Relaxed point defects in SrZnAsH (P4/nmm)

Each is one defect in a periodic cell, named by the atoms that it adds and removes. Nearby atoms may have rearranged, and its site needn't be the most stable one. Unless it was free, the lattice is the bulk crystal's, which may come from another functional.

One Zn vacancy (As16H16Sr16Zn15), relaxed in r2SCAN:
63
Lattice="-8.2112 -8.2112 0 8.2112 -8.2112 0 0 8.2112 8.9645" pbc="T T T"
Zn -1.026 -11.29 0
Zn 3.079 -11.292 0.027
Zn 3.079 -7.185 0
Zn -1.026 -3.079 0
Zn 3.079 -3.077 0.027
As -1.021 -13.347 1.51
As -5.132 -9.282 1.543
As -1.032 -9.234 1.51
As 3.079 -9.207 1.529
As 3.079 -5.163 1.529
As -5.132 -5.087 1.543
As -1.032 -5.136 1.51
As -1.021 -1.022 1.51
Sr 1.037 -11.281 3.113
Sr -3.105 -7.185 3.05
Sr 1.01 -7.185 3.132
Sr 5.149 -7.185 3.132
Sr -3.09 -3.07 3.113
Sr 1.037 -3.089 3.113
Sr 5.122 -3.089 3.113
Sr 1.052 1.026 3.05
H -3.083 -9.235 4.466
H 1.029 -9.234 4.495
H -5.132 -7.185 4.469
H -1.063 -7.185 4.451
H 3.079 -7.185 4.489
H -7.181 -5.135 4.466
H -3.083 -5.135 4.466
H 1.029 -5.135 4.495
H 5.13 -5.135 4.495
H -1.026 -3.079 4.482
H 3.079 -3.116 4.51
H 7.185 -3.079 4.482
H -5.132 -3.042 4.51
H -3.081 -1.023 4.495
H 1.03 -1.024 4.466
H -0.99 1.026 4.451
Sr -1.036 -9.227 5.848
Sr -5.132 -5.118 5.829
Sr -1.036 -5.142 5.848
Sr -1.017 -1.016 5.848
Sr 3.079 -1.04 5.829
Sr -1.017 3.069 5.848
Sr 3.079 -5.157 5.908
Sr -5.132 -1.001 5.908
As 0.981 -7.185 7.42
As -3.034 1.026 7.42
As 1.056 1.026 7.434
As 5.102 1.026 7.434
As -3.084 -3.074 7.452
As 1.031 -3.085 7.452
As 5.127 -3.085 7.452
As 1.031 5.137 7.452
Zn -1.023 -7.185 8.938
Zn -1.03 1.026 8.938
Zn 1.141 -5.244 8.962
Zn -3.077 -5.13 8.962
Zn 1.024 -1.029 8.962
Zn 5.134 -1.029 8.962
Zn -7.07 -0.915 8.962
Zn -3.194 -0.915 8.962
Zn -3.194 2.968 8.962
Zn 1.024 3.081 8.962
